Relaxed structures from a DFT study of interstitial Mg at the threading edge (a-type) dislocation in GaN (P63mc)

They can include metastable forms and reference structures, such as a clean host or a free molecule. Learned potentials proposed many of the starting structures, and made any amorphous part.

The defect in the dipole's cell (Ga340MgN340, charge -2), relaxed in r2SCAN:
681
Lattice="27.1075 0 -0.0001 1.6682 27.6389 -0.0003 0 0 10.3674" pbc="T T T"
Ga 26.205 0.347 0.005
Ga 2.505 0.532 0.004
Ga 5.903 0.696 0.002
Ga 24.443 2.928 -0.001
Ga 0.712 3.084 0.003
Ga 4.129 3.281 0.003
Ga 7.592 3.465 0.001
Ga 21.164 8.377 -0.001
Ga 24.295 8.398 0.002
Ga 27.407 8.507 0.005
Ga 3.339 8.713 0.005
Ga 22.716 11.156 0.001
Ga 25.776 11.234 0.006
Ga 1.679 11.43 0.005
Ga 4.624 11.735 0
Ga 24.237 13.953 0.004
Ga 27.238 14.148 0.006
Ga 3.097 14.425 0.005
Ga 6.121 14.602 0.002
Ga 9.188 14.627 -0.001
Ga 22.708 16.624 0.004
Ga 25.713 16.825 0.007
Ga 1.561 17.137 0.009
Ga 4.582 17.323 0.006
Ga 7.655 17.399 0.003
Ga 10.734 17.369 -0.001
Ga 27.052 19.851 0.023
Ga 2.973 20.037 0.006
Ga 6.081 20.143 0.005
Ga 9.208 20.165 0.001
Ga 4.379 22.834 0.004
Ga 7.613 22.907 0.001
Ga 26.242 25.245 0.004
Ga 2.559 25.429 0.001
Ga 5.924 25.585 0.001
Ga 24.129 19.281 0.069
N 20.268 22.492 1.846
N 18.041 8.45 1.947
N 21.164 8.383 1.949
N 14.954 8.595 1.945
N 3.345 8.731 1.945
N 11.942 8.81 1.935
N 6.174 9.136 1.898
N 9.127 9.194 1.888
N 19.655 11.205 1.939
N 22.714 11.169 1.941
N 16.625 11.349 1.938
N 25.766 11.251 1.946
N 1.667 11.449 1.945
N 13.634 11.552 1.936
N 4.601 11.762 1.931
N 10.702 11.827 1.923
N 7.644 11.916 1.923
N 21.197 13.955 1.927
N 24.223 13.982 1.936
N 18.193 14.097 1.927
N 27.217 14.171 1.943
N 15.213 14.309 1.933
N 3.075 14.444 1.942
N 12.237 14.526 1.933
N 6.111 14.615 1.938
N 9.191 14.64 1.935
N 22.713 16.698 1.921
N 19.732 16.817 1.904
N 25.686 16.876 1.936
N 16.774 17.065 1.922
N 1.542 17.153 1.948
N 4.576 17.333 1.946
N 13.78 17.259 1.932
N 7.654 17.406 1.943
N 10.735 17.379 1.939
N 21.254 19.492 1.864
N 24.148 19.552 1.903
N 18.379 19.809 1.896
N 2.987 20.044 1.948
N 15.377 19.993 1.924
N 6.086 20.145 1.949
N 12.313 20.115 1.938
N 9.206 20.169 1.946
N 17.184 22.662 1.91
N 28.299 22.686 1.948
N 14.016 22.808 1.936
N 10.823 22.893 1.948
N 15.86 25.412 1.946
N 19.425 0.146 1.961
N 22.784 0.138 1.966
N 16.029 0.322 1.956
N 26.215 0.323 1.967
N 2.515 0.51 1.966
N 12.637 0.523 1.958
N 5.907 0.681 1.97
N 9.259 0.691 1.967
N 17.81 2.925 1.959
N 21.121 2.866 1.96
N 24.44 2.907 1.964
N 0.717 3.059 1.966
N 14.449 3.083 1.959
N 4.133 3.254 1.97
N 11.044 3.288 1.965
N 7.592 3.46 1.982
N 19.517 5.627 1.956
N 22.765 5.612 1.958
N 16.255 5.72 1.957
N 26.037 5.678 1.962
N 2.261 5.836 1.968
N 12.941 5.89 1.961
N 5.68 6.103 1.978
N 9.527 6.169 1.972
N 24.296 8.404 1.951
N 27.41 8.518 1.952
N 27.051 19.862 1.961
N 25.119 22.492 1.953
N 4.404 22.829 1.955
N 7.618 22.901 1.954
N 22.742 24.962 1.976
N 19.245 25.21 1.951
N 26.302 25.229 1.97
N 2.593 25.42 1.961
N 5.936 25.571 1.962
N 9.239 25.626 1.96
N 12.534 25.569 1.954
Ga 21.594 21.303 2.468
Ga 19.459 1.993 2.587
Ga 22.782 1.986 2.59
Ga 26.162 2.148 2.597
Ga 16.098 2.152 2.587
Ga 2.459 2.338 2.599
Ga 12.707 2.357 2.591
Ga 5.889 2.531 2.601
Ga 9.291 2.544 2.597
Ga 21.137 4.706 2.591
Ga 24.412 4.745 2.594
Ga 17.866 4.765 2.589
Ga 0.629 4.885 2.597
Ga 14.557 4.915 2.589
Ga 4.019 5.08 2.603
Ga 11.17 5.121 2.595
Ga 7.576 5.316 2.638
Ga 19.583 7.467 2.592
Ga 22.737 7.451 2.594
Ga 25.89 7.515 2.597
Ga 16.447 7.558 2.591
Ga 1.907 7.655 2.601
Ga 13.354 7.709 2.592
Ga 4.941 7.863 2.602
Ga 10.355 7.918 2.593
Ga 21.175 10.22 2.593
Ga 24.263 10.241 2.596
Ga 18.099 10.289 2.591
Ga 15.064 10.438 2.59
Ga 27.33 10.357 2.599
Ga 3.237 10.569 2.597
Ga 12.072 10.647 2.588
Ga 6.158 10.931 2.595
Ga 9.155 10.975 2.59
Ga 19.66 13.037 2.586
Ga 22.717 12.999 2.591
Ga 25.769 13.084 2.598
Ga 16.646 13.19 2.584
Ga 1.669 13.289 2.598
Ga 13.66 13.395 2.585
Ga 4.633 13.576 2.598
Ga 10.687 13.635 2.591
Ga 7.656 13.714 2.595
Ga 21.191 15.775 2.581
Ga 24.244 15.803 2.599
Ga 18.194 15.931 2.576
Ga 27.24 16.008 2.603
Ga 15.224 16.154 2.58
Ga 3.101 16.276 2.601
Ga 6.128 16.435 2.598
Ga 12.229 16.353 2.588
Ga 9.188 16.458 2.594
Ga 22.707 18.504 2.595
Ga 19.748 18.636 2.565
Ga 25.68 18.706 2.63
Ga 16.83 18.91 2.566
Ga 1.51 18.997 2.607
Ga 13.817 19.094 2.581
Ga 4.553 19.165 2.599
Ga 7.648 19.234 2.595
Ga 10.747 19.209 2.589
Ga 18.672 21.626 2.556
Ga 26.754 21.699 2.615
Ga 15.566 21.823 2.569
Ga 2.822 21.873 2.594
Ga 12.4 21.947 2.581
Ga 6.022 21.977 2.593
Ga 9.217 22.001 2.589
Ga 20.903 24.21 2.569
Ga 24.66 24.225 2.618
Ga 17.495 24.466 2.562
Ga 28.05 24.49 2.59
Ga 14.161 24.635 2.576
Ga 4.292 24.654 2.591
Ga 7.595 24.735 2.59
Ga 10.872 24.728 2.585
Ga 22.771 26.841 2.586
Ga 19.358 27.027 2.583
Ga 26.21 27.042 2.595
Ga 2.514 27.239 2.595
Ga 15.958 27.236 2.581
Ga 5.905 27.406 2.594
Ga 12.584 27.407 2.586
Ga 9.25 27.468 2.591
Ga 7.667 8.428 2.721
Ga 23.845 21.355 2.76
N 21.137 4.722 4.549
N 17.868 4.779 4.548
N 14.565 4.93 4.549
N 19.585 7.466 4.54
N 22.736 7.452 4.542
N 25.886 7.516 4.543
N 1.893 7.65 4.539
N 16.456 7.551 4.536
N 13.378 7.694 4.531
N 4.913 7.841 4.53
N 10.395 7.89 4.52
N 7.675 8.14 4.516
N 21.174 10.208 4.535
N 24.267 10.229 4.538
N 18.094 10.273 4.532
N 27.338 10.341 4.539
N 15.059 10.417 4.531
N 3.251 10.548 4.536
N 12.066 10.625 4.527
N 6.177 10.886 4.513
N 9.144 10.935 4.506
N 19.651 13.016 4.523
N 22.72 12.98 4.528
N 25.781 13.065 4.535
N 16.633 13.166 4.525
N 1.691 13.262 4.537
N 13.645 13.37 4.528
N 4.654 13.548 4.529
N 10.675 13.61 4.522
N 7.66 13.69 4.522
N 21.187 15.748 4.506
N 24.245 15.787 4.525
N 18.188 15.911 4.513
N 27.258 15.975 4.538
N 15.209 16.126 4.522
N 3.12 16.249 4.538
N 12.217 16.331 4.527
N 6.138 16.415 4.534
N 9.186 16.44 4.531
N 22.7 18.509 4.496
N 19.777 18.629 4.485
N 25.672 18.662 4.544
N 16.825 18.88 4.508
N 1.521 18.968 4.543
N 4.564 19.149 4.542
N 13.812 19.076 4.526
N 7.653 19.223 4.539
N 10.746 19.196 4.534
N 18.711 21.609 4.506
N 15.575 21.816 4.528
N 2.847 21.872 4.549
N 12.404 21.945 4.538
N 6.034 21.978 4.548
N 9.222 22.002 4.544
N 20.955 24.133 4.538
N 17.501 24.481 4.53
N 10.875 24.741 4.548
N 14.163 24.65 4.541
N 15.958 27.264 4.546
N 19.455 2.016 4.553
N 22.786 2.021 4.556
N 16.101 2.17 4.551
N 26.167 2.19 4.556
N 2.464 2.378 4.561
N 12.707 2.386 4.555
N 5.895 2.558 4.569
N 9.291 2.567 4.566
N 24.413 4.768 4.552
N 0.627 4.914 4.555
N 4.019 5.111 4.565
N 11.177 5.145 4.558
N 7.588 5.328 4.595
N 23.846 21.266 4.622
N 26.795 21.686 4.566
N 24.629 24.312 4.583
N 28.058 24.53 4.557
N 4.302 24.679 4.555
N 7.601 24.751 4.552
N 22.772 26.879 4.559
N 19.37 27.021 4.551
N 26.217 27.095 4.557
N 2.523 27.284 4.558
N 5.913 27.437 4.559
N 12.583 27.431 4.553
N 9.253 27.49 4.557
Ga 21.314 19.71 5.081
Ga 18.417 19.787 5.141
Ga 20.612 22.193 5.082
Ga 19.439 0.148 5.174
Ga 22.792 0.154 5.18
Ga 16.05 0.32 5.174
Ga 26.207 0.347 5.188
Ga 2.509 0.537 5.188
Ga 12.646 0.543 5.178
Ga 5.904 0.698 5.186
Ga 9.262 0.705 5.182
Ga 17.816 2.934 5.177
Ga 21.124 2.874 5.179
Ga 24.442 2.924 5.182
Ga 0.712 3.084 5.186
Ga 14.459 3.097 5.177
Ga 4.13 3.283 5.187
Ga 11.049 3.315 5.179
Ga 7.592 3.466 5.185
Ga 19.52 5.63 5.179
Ga 22.764 5.617 5.181
Ga 16.263 5.724 5.175
Ga 26.032 5.689 5.182
Ga 2.251 5.848 5.181
Ga 12.952 5.895 5.171
Ga 5.678 6.125 5.176
Ga 9.522 6.197 5.168
Ga 18.045 8.441 5.18
Ga 21.165 8.379 5.183
Ga 24.294 8.401 5.185
Ga 27.405 8.51 5.188
Ga 14.963 8.579 5.18
Ga 3.338 8.714 5.189
Ga 11.955 8.786 5.179
Ga 6.21 9.082 5.169
Ga 9.105 9.14 5.161
Ga 19.652 11.196 5.18
Ga 22.715 11.164 5.184
Ga 25.771 11.244 5.188
Ga 16.622 11.334 5.179
Ga 1.677 11.434 5.188
Ga 13.63 11.531 5.178
Ga 4.622 11.737 5.183
Ga 10.687 11.8 5.177
Ga 7.648 11.894 5.179
Ga 21.196 13.952 5.176
Ga 24.226 13.984 5.185
Ga 18.19 14.091 5.173
Ga 27.231 14.159 5.19
Ga 15.205 14.29 5.174
Ga 3.091 14.429 5.188
Ga 12.225 14.507 5.18
Ga 6.119 14.603 5.186
Ga 9.187 14.626 5.183
Ga 22.7 16.731 5.16
Ga 19.75 16.838 5.159
Ga 25.69 16.875 5.2
Ga 16.777 17.048 5.164
Ga 1.546 17.146 5.191
Ga 13.777 17.242 5.176
Ga 4.578 17.324 5.19
Ga 7.653 17.398 5.187
Ga 10.732 17.368 5.183
Ga 27.023 19.866 5.189
Ga 2.971 20.041 5.195
Ga 15.399 19.978 5.167
Ga 6.079 20.143 5.19
Ga 12.32 20.107 5.179
Ga 9.206 20.165 5.185
Ga 17.253 22.649 5.157
Ga 28.276 22.69 5.205
Ga 4.394 22.837 5.19
Ga 14.04 22.808 5.172
Ga 7.616 22.908 5.186
Ga 10.83 22.897 5.18
Ga 22.803 24.964 5.174
Ga 19.304 25.145 5.159
Ga 26.282 25.242 5.2
Ga 2.576 25.441 5.19
Ga 15.884 25.422 5.168
Ga 5.93 25.588 5.186
Ga 9.24 25.639 5.183
Ga 12.543 25.581 5.176
Ga 24.12 19.586 5.302
Ga 25.03 22.456 5.346
N 21.33 19.503 7.037
N 19.429 0.145 7.143
N 16.037 0.308 7.138
N 26.222 0.335 7.15
N 12.641 0.517 7.142
N 17.81 2.923 7.142
N 21.12 2.867 7.143
N 24.442 2.91 7.148
N 0.72 3.063 7.149
N 14.452 3.078 7.142
N 11.046 3.285 7.149
N 19.516 5.626 7.14
N 22.764 5.612 7.142
N 16.254 5.719 7.14
N 26.038 5.679 7.146
N 12.942 5.889 7.144
N 18.04 8.448 7.13
N 21.163 8.382 7.132
N 24.296 8.403 7.135
N 27.411 8.517 7.135
N 14.954 8.596 7.128
N 3.346 8.732 7.128
N 11.943 8.81 7.118
N 6.175 9.137 7.082
N 9.128 9.194 7.072
N 19.652 11.2 7.121
N 22.714 11.165 7.125
N 25.768 11.247 7.128
N 1.668 11.449 7.129
N 16.626 11.35 7.122
N 13.635 11.553 7.12
N 4.602 11.762 7.114
N 10.703 11.827 7.107
N 7.645 11.916 7.106
N 21.192 13.94 7.109
N 24.227 13.968 7.117
N 18.195 14.102 7.112
N 27.219 14.171 7.128
N 15.215 14.312 7.117
N 3.077 14.445 7.126
N 12.239 14.528 7.117
N 6.112 14.616 7.121
N 9.192 14.641 7.118
N 22.708 16.64 7.08
N 19.745 16.826 7.092
N 25.685 16.877 7.131
N 16.781 17.071 7.106
N 1.545 17.155 7.13
N 4.577 17.333 7.129
N 13.785 17.261 7.116
N 7.655 17.406 7.127
N 10.738 17.38 7.123
N 18.417 19.809 7.081
N 27.044 19.86 7.121
N 2.983 20.043 7.135
N 15.398 19.992 7.108
N 6.086 20.145 7.133
N 12.322 20.115 7.123
N 9.21 20.168 7.13
N 20.593 22.391 7.087
N 17.275 22.643 7.112
N 4.402 22.827 7.142
N 14.048 22.801 7.126
N 7.621 22.9 7.139
N 10.834 22.891 7.134
N 22.752 24.98 7.144
N 19.274 25.17 7.125
N 2.592 25.419 7.149
N 15.875 25.399 7.13
N 5.937 25.57 7.147
N 9.242 25.624 7.144
N 12.541 25.564 7.138
N 22.787 0.147 7.15
N 2.516 0.51 7.151
N 5.908 0.68 7.154
N 9.261 0.689 7.151
N 4.134 3.254 7.154
N 7.593 3.459 7.165
N 2.263 5.837 7.151
N 5.681 6.103 7.162
N 9.528 6.168 7.156
N 24.084 19.579 7.193
N 25.084 22.535 7.232
N 28.287 22.679 7.15
N 26.319 25.261 7.152
Ga 22.755 18.429 7.72
Ga 19.8 18.652 7.724
Ga 18.821 21.617 7.712
Ga 20.958 24.213 7.73
Ga 19.457 1.993 7.77
Ga 22.782 1.993 7.774
Ga 16.101 2.145 7.769
Ga 26.166 2.155 7.781
Ga 2.46 2.338 7.783
Ga 12.709 2.353 7.774
Ga 5.89 2.53 7.785
Ga 9.292 2.543 7.781
Ga 21.136 4.706 7.774
Ga 24.412 4.747 7.777
Ga 17.865 4.764 7.772
Ga 0.63 4.888 7.781
Ga 14.558 4.912 7.772
Ga 4.02 5.08 7.787
Ga 11.171 5.12 7.778
Ga 7.576 5.315 7.821
Ga 19.582 7.466 7.775
Ga 22.737 7.451 7.778
Ga 25.891 7.515 7.781
Ga 16.446 7.557 7.775
Ga 1.909 7.655 7.784
Ga 13.355 7.708 7.776
Ga 4.942 7.863 7.785
Ga 10.356 7.917 7.777
Ga 21.174 10.218 7.775
Ga 24.264 10.239 7.779
Ga 18.098 10.287 7.774
Ga 15.064 10.439 7.773
Ga 27.332 10.355 7.782
Ga 3.238 10.569 7.78
Ga 12.072 10.647 7.771
Ga 6.159 10.931 7.779
Ga 9.155 10.975 7.774
Ga 19.656 13.03 7.768
Ga 22.718 12.993 7.771
Ga 25.774 13.078 7.778
Ga 16.647 13.193 7.767
Ga 1.67 13.29 7.779
Ga 13.662 13.397 7.769
Ga 4.634 13.577 7.781
Ga 10.689 13.636 7.775
Ga 7.657 13.714 7.778
Ga 21.189 15.755 7.756
Ga 24.252 15.788 7.766
Ga 18.202 15.939 7.756
Ga 27.239 16.014 7.776
Ga 15.23 16.159 7.763
Ga 3.101 16.278 7.782
Ga 6.129 16.435 7.781
Ga 12.233 16.355 7.772
Ga 9.19 16.459 7.777
Ga 25.629 18.746 7.764
Ga 16.858 18.918 7.75
Ga 1.492 19.001 7.782
Ga 13.831 19.097 7.764
Ga 4.551 19.166 7.781
Ga 7.649 19.235 7.778
Ga 10.753 19.21 7.773
Ga 21.876 21.134 7.834
Ga 26.679 21.677 7.785
Ga 15.616 21.818 7.75
Ga 2.809 21.872 7.781
Ga 12.418 21.946 7.765
Ga 6.021 21.977 7.777
Ga 9.222 22.001 7.773
Ga 24.635 24.251 7.801
Ga 17.517 24.459 7.751
Ga 28.033 24.485 7.774
Ga 14.171 24.631 7.761
Ga 4.289 24.653 7.776
Ga 7.596 24.734 7.774
Ga 10.876 24.726 7.769
Ga 22.776 26.852 7.767
Ga 19.368 27.009 7.756
Ga 26.217 27.056 7.782
Ga 2.513 27.239 7.779
Ga 15.964 27.228 7.764
Ga 5.905 27.405 7.778
Ga 12.587 27.404 7.77
Ga 9.251 27.467 7.775
Ga 7.668 8.428 7.905
N 19.45 2.036 9.735
N 22.788 2.033 9.739
N 16.094 2.184 9.732
N 26.168 2.191 9.742
N 2.463 2.374 9.745
N 12.705 2.387 9.738
N 9.29 2.566 9.75
N 21.137 4.727 9.733
N 17.865 4.786 9.731
N 24.414 4.771 9.736
N 0.628 4.913 9.739
N 14.562 4.935 9.732
N 4.019 5.109 9.748
N 11.175 5.146 9.742
N 19.584 7.467 9.723
N 22.736 7.453 9.726
N 25.887 7.516 9.726
N 1.895 7.648 9.723
N 16.454 7.553 9.72
N 13.377 7.697 9.714
N 4.914 7.84 9.713
N 10.395 7.89 9.704
N 7.676 8.139 9.7
N 21.173 10.206 9.718
N 24.269 10.226 9.721
N 18.092 10.271 9.716
N 27.342 10.336 9.722
N 15.059 10.418 9.715
N 3.253 10.546 9.719
N 12.066 10.626 9.711
N 6.179 10.884 9.697
N 9.145 10.935 9.689
N 19.645 13.008 9.706
N 22.72 12.972 9.711
N 25.792 13.051 9.717
N 16.632 13.168 9.708
N 1.697 13.258 9.72
N 13.646 13.372 9.711
N 4.659 13.546 9.713
N 10.676 13.611 9.706
N 7.662 13.69 9.706
N 21.179 15.725 9.69
N 24.265 15.75 9.705
N 18.188 15.912 9.693
N 27.277 15.966 9.716
N 15.214 16.131 9.706
N 3.129 16.243 9.72
N 12.22 16.332 9.711
N 6.142 16.415 9.717
N 9.188 16.441 9.714
N 22.716 18.376 9.659
N 19.798 18.629 9.656
N 25.712 18.649 9.707
N 16.85 18.891 9.693
N 1.529 18.953 9.726
N 4.567 19.148 9.725
N 13.823 19.079 9.709
N 7.655 19.224 9.723
N 10.75 19.197 9.718
N 21.981 21.249 9.715
N 18.808 21.618 9.669
N 26.746 21.606 9.724
N 15.608 21.815 9.706
N 2.822 21.868 9.737
N 12.415 21.945 9.72
N 6.026 21.978 9.732
N 9.223 22.002 9.727
N 20.934 24.278 9.711
N 24.551 24.408 9.736
N 17.51 24.488 9.718
N 28.027 24.515 9.744
N 14.167 24.649 9.724
N 4.292 24.676 9.739
N 10.876 24.74 9.731
N 7.599 24.75 9.736
N 22.757 26.932 9.741
N 19.353 27.064 9.724
N 26.215 27.104 9.747
N 2.518 27.276 9.743
N 15.956 27.265 9.729
N 5.911 27.434 9.743
N 12.583 27.43 9.736
N 9.252 27.489 9.741
N 5.894 2.556 9.753
N 7.587 5.327 9.778
Ga 9.106 9.14 10.345
Ga 19.747 16.827 10.341
Ga 16.78 17.053 10.348
Ga 21.357 19.528 10.322
Ga 18.446 19.798 10.327
Ga 20.56 22.433 10.281
Mg 24.961 22.482 10.285
Ga 17.289 22.645 10.328
Ga 19.427 0.175 10.357
Ga 22.788 0.168 10.361
Ga 16.04 0.34 10.358
Ga 12.644 0.544 10.361
Ga 9.261 0.704 10.365
Ga 17.811 2.944 10.36
Ga 21.123 2.881 10.362
Ga 14.455 3.104 10.361
Ga 11.047 3.315 10.363
Ga 19.519 5.632 10.362
Ga 22.765 5.619 10.365
Ga 16.261 5.727 10.359
Ga 26.033 5.689 10.366
Ga 2.252 5.847 10.365
Ga 12.95 5.897 10.354
Ga 5.678 6.123 10.36
Ga 9.52 6.198 10.351
Ga 18.044 8.441 10.364
Ga 14.962 8.581 10.364
Ga 11.955 8.788 10.363
Ga 6.211 9.081 10.353
Ga 19.649 11.191 10.365
Ga 16.621 11.335 10.362
Ga 13.63 11.533 10.362
Ga 10.688 11.801 10.361
Ga 7.648 11.893 10.363
Ga 21.19 13.93 10.363
Ga 18.188 14.09 10.356
Ga 15.205 14.292 10.358
Ga 12.226 14.508 10.363
Ga 13.78 17.244 10.359
Ga 15.412 19.979 10.35
Ga 12.327 20.107 10.362
Ga 28.219 22.663 10.362
Ga 14.055 22.805 10.351
Ga 10.835 22.896 10.362
Ga 22.784 25.036 10.364
Ga 19.285 25.214 10.351
Ga 15.884 25.423 10.353
Ga 9.239 25.638 10.366
Ga 12.544 25.58 10.36
